Relaxed structures: Fm-3m PbS(100) on Cmcm YBO3(100)

6 cells of PbS(100) on 2 of YBO3(100), with [011] along [001]; the film is strained by +4.9% and +3.4% in the plane and −1.2% along its normal. The learned potential PET-MAD placed the film on the substrate, for up to three pairs of terminations. DFT then relaxed up to 6 Å on each side of the interface, with the rest of the substrate held and the rest of the film rigid, and the same atoms of each slab alone.

The interface (48 B, 144 O, 48 Pb, 48 S and 48 Y atoms), relaxed in r2SCAN+rVV10:
336
Lattice="0 8.8158 0 -13.0382 0 0 0 0 57.6" pbc="T T F"
O -10.997 0.922 6.737
O -4.478 0.922 6.737
O -10.997 3.487 6.739
O -4.478 3.487 6.739
O -8.557 5.329 6.735
O -2.038 5.329 6.735
O -8.558 7.894 6.735
O -2.039 7.894 6.735
Y -6.52 0 7.066
Y 0 0 7.066
Y -13.036 4.41 7.065
Y -6.516 4.41 7.065
B -11.247 2.205 7.302
B -4.728 2.205 7.302
B -8.31 6.612 7.3
B -1.791 6.612 7.3
O -12.817 2.204 7.477
O -6.298 2.204 7.477
O -6.737 6.612 7.476
O -0.218 6.612 7.476
Y -9.779 0 8.53
Y -3.26 0 8.53
Y -9.778 4.408 8.533
Y -3.259 4.408 8.533
O -10.577 2.203 8.679
O -4.058 2.203 8.679
O -8.979 6.611 8.677
O -2.459 6.611 8.677
O -7.74 0.928 8.769
O -1.221 0.928 8.769
B -7.05 2.205 8.773
B -0.531 2.205 8.773
O -7.735 3.486 8.771
O -1.216 3.486 8.771
O -11.816 5.336 8.771
O -5.297 5.336 8.771
B -12.507 6.613 8.774
B -5.987 6.613 8.774
O -11.821 7.893 8.772
O -5.302 7.893 8.772
O -12.681 2.203 9.949
O -6.162 2.203 9.949
O -6.876 6.61 9.949
O -0.357 6.61 9.949
B -11.155 2.203 10.075
B -4.636 2.203 10.075
B -8.402 6.611 10.075
B -1.883 6.611 10.075
Y -6.52 0 10.695
Y 0 0 10.695
O -10.814 0.961 10.699
O -4.295 0.961 10.699
O -10.813 3.446 10.697
O -4.294 3.446 10.697
Y -6.519 4.407 10.695
Y 0 4.407 10.695
O -8.744 5.369 10.698
O -2.225 5.369 10.698
O -8.743 7.854 10.697
O -2.224 7.854 10.697
O -7.551 0.953 12.396
O -1.032 0.953 12.396
O -7.551 3.455 12.396
O -1.032 3.455 12.396
O -12.006 5.361 12.396
O -5.487 5.361 12.396
O -12.006 7.862 12.396
O -5.487 7.862 12.396
Y -9.779 0 12.453
Y -3.26 0 12.453
Y -9.779 4.408 12.453
Y -3.26 4.408 12.453
B -7.911 2.204 13.015
B -1.392 2.204 13.015
B -11.646 6.612 13.015
B -5.127 6.612 13.015
O -9.411 2.204 13.15
O -2.892 2.204 13.15
O -10.146 6.612 13.15
O -3.627 6.612 13.15
Y -6.519 0 14.38
Y 0 0 14.38
O -10.986 0.935 14.38
O -4.467 0.935 14.38
B -10.278 2.204 14.38
O -7.285 2.204 14.38
B -3.759 2.204 14.38
O -0.766 2.204 14.38
O -10.986 3.472 14.38
O -4.467 3.472 14.38
Y -6.519 4.408 14.38
Y 0 4.408 14.38
O -8.572 5.343 14.38
O -2.052 5.343 14.38
O -12.272 6.612 14.38
B -9.279 6.612 14.38
O -5.753 6.612 14.38
B -2.76 6.612 14.38
O -8.572 7.88 14.38
O -2.052 7.88 14.38
O -9.411 2.204 15.611
O -2.892 2.204 15.611
O -10.146 6.612 15.611
O -3.627 6.612 15.611
B -7.911 2.204 15.746
B -1.392 2.204 15.746
B -11.646 6.612 15.746
B -5.127 6.612 15.746
Y -9.779 0 16.307
Y -3.26 0 16.307
Y -9.779 4.408 16.307
Y -3.26 4.408 16.307
O -7.551 0.953 16.364
O -1.032 0.953 16.364
O -7.551 3.455 16.364
O -1.032 3.455 16.364
O -12.006 5.361 16.364
O -5.487 5.361 16.364
O -12.006 7.862 16.364
O -5.487 7.862 16.364
Y -6.519 0 18.108
Y 0 0 18.108
O -10.81 0.953 18.05
O -4.291 0.953 18.05
O -10.81 3.455 18.05
O -4.291 3.455 18.05
Y -6.519 4.408 18.108
Y 0 4.408 18.108
O -8.747 5.361 18.05
O -2.228 5.361 18.05
O -8.747 7.862 18.05
O -2.228 7.862 18.05
B -11.17 2.204 18.669
B -4.651 2.204 18.669
B -8.387 6.612 18.669
B -1.868 6.612 18.669
O -12.671 2.204 18.804
O -6.152 2.204 18.804
O -6.887 6.612 18.804
O -0.368 6.612 18.804
Y -9.779 0 20.035
Y -3.26 0 20.035
O -7.726 0.935 20.035
O -1.207 0.935 20.035
O -10.545 2.204 20.035
B -7.018 2.204 20.035
O -4.026 2.204 20.035
B -0.499 2.204 20.035
O -7.726 3.472 20.035
O -1.207 3.472 20.035
Y -9.779 4.408 20.035
Y -3.26 4.408 20.035
O -11.831 5.343 20.035
O -5.312 5.343 20.035
B -12.539 6.612 20.035
O -9.013 6.612 20.035
B -6.02 6.612 20.035
O -2.494 6.612 20.035
O -11.831 7.88 20.035
O -5.312 7.88 20.035
O -12.671 2.204 21.265
O -6.152 2.204 21.265
O -6.887 6.612 21.265
O -0.368 6.612 21.265
B -11.17 2.204 21.4
B -4.651 2.204 21.4
B -8.387 6.612 21.4
B -1.868 6.612 21.4
Y -6.519 0 21.962
Y 0 0 21.962
O -10.81 0.953 22.019
O -4.291 0.953 22.019
O -10.81 3.455 22.019
O -4.291 3.455 22.019
Y -6.519 4.408 21.962
Y 0 4.408 21.962
O -8.747 5.361 22.019
O -2.228 5.361 22.019
O -8.747 7.862 22.019
O -2.228 7.862 22.019
Y -3.23 0.007 23.744
O -7.591 0.953 23.664
O -1.027 0.956 23.744
O -1.035 3.45 23.731
O -7.595 3.454 23.662
Y -9.808 4.415 23.744
Y -3.23 4.397 23.742
O -12.012 5.364 23.744
O -5.448 5.361 23.664
O -12.004 7.857 23.731
O -5.443 7.862 23.662
Y -9.808 8.805 23.742
B -7.934 2.204 24.273
B -5.104 6.612 24.272
B -1.373 2.205 24.355
B -11.666 6.613 24.355
O -9.446 2.2 24.452
O -2.902 2.201 24.484
O -10.136 6.609 24.484
O -3.592 6.609 24.452
O -7.299 2.206 25.619
O -5.739 6.614 25.618
Y -6.52 0.001 25.712
O -10.984 0.935 25.73
O -4.491 0.925 25.665
B -10.29 2.204 25.681
B -3.797 2.204 25.664
O -10.984 3.471 25.721
O -4.493 3.48 25.657
Y -6.519 4.409 25.712
O -8.548 5.333 25.665
O -2.054 5.342 25.729
B -9.241 6.612 25.663
B -2.748 6.612 25.681
O -8.546 7.889 25.657
O -2.054 7.879 25.721
O -0.813 2.216 25.758
O -12.226 6.624 25.757
Y -0.005 0.005 25.93
Y -13.034 4.413 25.93
O -9.422 2.21 26.915
O -3.046 2.21 26.947
O -9.991 6.617 26.946
O -3.618 6.618 26.915
B -7.89 2.201 26.977
B -5.15 6.609 26.977
B -1.504 2.203 27.109
B -11.535 6.61 27.108
Y -9.696 0 27.498
Y -3.337 0.011 27.506
Y -9.702 4.419 27.505
Y -3.342 4.408 27.498
O -7.532 0.972 27.604
O -7.525 3.427 27.612
O -5.507 5.38 27.604
O -5.514 7.835 27.611
O -1.238 0.931 27.704
O -1.236 3.463 27.732
O -11.801 5.339 27.704
O -11.802 7.87 27.732
Pb -7.068 2.249 29.761
Pb -5.973 6.658 29.76
S -9.024 0.134 30.204
S -8.972 4.343 30.204
S -4.015 4.542 30.205
S -4.067 8.75 30.205
Pb -1.818 2.332 30.299
Pb -11.222 6.74 30.3
Pb -11.056 2.286 30.471
Pb -1.983 6.694 30.471
S -13.032 0.066 30.555
S -0.007 4.473 30.554
Pb -4.44 0.03 33.137
S -6.503 2.311 33.111
Pb -4.411 4.265 33.142
Pb -8.626 4.438 33.135
S -6.531 6.724 33.11
Pb -8.642 8.67 33.139
S -10.856 2.347 33.151
S -2.2 2.307 33.171
S -10.829 6.71 33.171
S -2.176 6.752 33.151
Pb -0.014 0.015 33.265
Pb -0.007 4.42 33.265
S -8.697 0.028 36.16
S -4.351 0.028 36.16
S -0.005 0.028 36.16
Pb -10.87 2.232 36.16
Pb -6.524 2.232 36.16
Pb -2.178 2.232 36.16
S -8.697 4.436 36.16
S -4.351 4.436 36.16
S -0.005 4.436 36.16
Pb -10.87 6.64 36.16
Pb -6.524 6.64 36.16
Pb -2.178 6.64 36.16
Pb -8.697 0.028 39.097
Pb -4.351 0.028 39.097
Pb -0.005 0.028 39.097
S -10.87 2.232 39.097
S -6.524 2.232 39.097
S -2.178 2.232 39.097
Pb -8.697 4.436 39.097
Pb -4.351 4.436 39.097
Pb -0.005 4.436 39.097
S -10.87 6.64 39.097
S -6.524 6.64 39.097
S -2.178 6.64 39.097
S -8.697 0.028 42.034
S -4.351 0.028 42.034
S -0.005 0.028 42.034
Pb -10.87 2.232 42.034
Pb -6.524 2.232 42.034
Pb -2.178 2.232 42.034
S -8.697 4.436 42.034
S -4.351 4.436 42.034
S -0.005 4.436 42.034
Pb -10.87 6.64 42.034
Pb -6.524 6.64 42.034
Pb -2.178 6.64 42.034
Pb -8.697 0.028 44.971
Pb -4.351 0.028 44.971
Pb -0.005 0.028 44.971
S -10.87 2.232 44.971
S -6.524 2.232 44.971
S -2.178 2.232 44.971
Pb -8.697 4.436 44.971
Pb -4.351 4.436 44.971
Pb -0.005 4.436 44.971
S -10.87 6.64 44.971
S -6.524 6.64 44.971
S -2.178 6.64 44.971
Pb -10.87 2.241 48.074
Pb -6.524 2.241 48.074
Pb -2.178 2.241 48.074
S -13.031 4.353 48.111
S -8.685 4.353 48.111
S -4.339 4.353 48.111
Pb -10.87 6.649 48.074
Pb -6.524 6.649 48.074
Pb -2.178 6.649 48.074
S -13.031 8.761 48.111
S -8.685 8.761 48.111
S -4.339 8.761 48.111
S -10.862 2.021 50.82
S -6.516 2.021 50.82
S -2.17 2.021 50.82
S -10.862 6.429 50.82
S -6.516 6.429 50.82
S -2.17 6.429 50.82
Pb -13.034 0.177 50.85
Pb -8.688 0.177 50.85
Pb -4.341 0.177 50.85
Pb -13.034 4.585 50.85
Pb -8.688 4.585 50.85
Pb -4.341 4.585 50.85

The strained slab of Fm-3m PbS(100) alone (48 Pb and 48 S atoms), relaxed in r2SCAN+rVV10:
96
Lattice="0 8.8158 0 -13.0382 0 0 0 0 33.6" pbc="T T F"
Pb -10.871 2.363 6.513
Pb -6.525 2.364 6.511
Pb -2.176 2.369 6.513
S -8.698 4.206 6.547
S -4.352 4.209 6.549
S -0.003 4.21 6.549
Pb -10.868 6.775 6.513
Pb -6.52 6.776 6.513
Pb -2.176 6.772 6.51
S -8.694 8.618 6.549
S -4.348 8.621 6.545
S -0.007 8.618 6.548
S -10.869 2.102 9.246
S -6.522 2.103 9.246
S -2.175 2.106 9.245
S -10.869 6.51 9.246
S -6.519 6.512 9.245
S -2.175 6.512 9.244
Pb -8.694 0.05 9.288
Pb -4.346 0.052 9.287
Pb -0.002 0.051 9.286
Pb -8.694 4.457 9.285
Pb -4.35 4.457 9.288
Pb 0 4.458 9.286
S -8.697 0.043 12.4
S -4.351 0.043 12.4
S -0.005 0.043 12.4
Pb -10.87 2.247 12.4
Pb -6.524 2.247 12.4
Pb -2.178 2.247 12.4
S -8.697 4.451 12.4
S -4.351 4.451 12.4
S -0.005 4.451 12.4
Pb -10.87 6.655 12.4
Pb -6.524 6.655 12.4
Pb -2.178 6.655 12.4
Pb -8.697 0.043 15.337
Pb -4.351 0.043 15.337
Pb -0.005 0.043 15.337
S -10.87 2.247 15.337
S -6.524 2.247 15.337
S -2.178 2.247 15.337
Pb -8.697 4.451 15.337
Pb -4.351 4.451 15.337
Pb -0.005 4.451 15.337
S -10.87 6.655 15.337
S -6.524 6.655 15.337
S -2.178 6.655 15.337
S -8.697 0.043 18.274
S -4.351 0.043 18.274
S -0.005 0.043 18.274
Pb -10.87 2.247 18.274
Pb -6.524 2.247 18.274
Pb -2.178 2.247 18.274
S -8.697 4.451 18.274
S -4.351 4.451 18.274
S -0.005 4.451 18.274
Pb -10.87 6.655 18.274
Pb -6.524 6.655 18.274
Pb -2.178 6.655 18.274
Pb -8.697 0.043 21.212
Pb -4.351 0.043 21.212
Pb -0.005 0.043 21.212
S -10.87 2.247 21.212
S -6.524 2.247 21.212
S -2.178 2.247 21.212
Pb -8.697 4.451 21.212
Pb -4.351 4.451 21.212
Pb -0.005 4.451 21.212
S -10.87 6.655 21.212
S -6.524 6.655 21.212
S -2.178 6.655 21.212
Pb -10.87 2.256 24.314
Pb -6.524 2.256 24.314
Pb -2.178 2.256 24.314
Pb -10.87 6.663 24.314
Pb -6.524 6.663 24.314
Pb -2.178 6.663 24.314
S -13.031 4.368 24.351
S -8.685 4.368 24.351
S -4.339 4.368 24.351
S -13.031 8.775 24.351
S -8.685 8.775 24.351
S -4.339 8.775 24.351
Pb -13.034 0.192 27.09
Pb -8.688 0.192 27.09
Pb -4.342 0.192 27.09
S -10.862 2.035 27.06
S -6.516 2.035 27.06
S -2.17 2.035 27.06
Pb -13.034 4.6 27.09
Pb -8.688 4.6 27.09
Pb -4.342 4.6 27.09
S -10.862 6.443 27.06
S -6.516 6.443 27.06
S -2.17 6.443 27.06
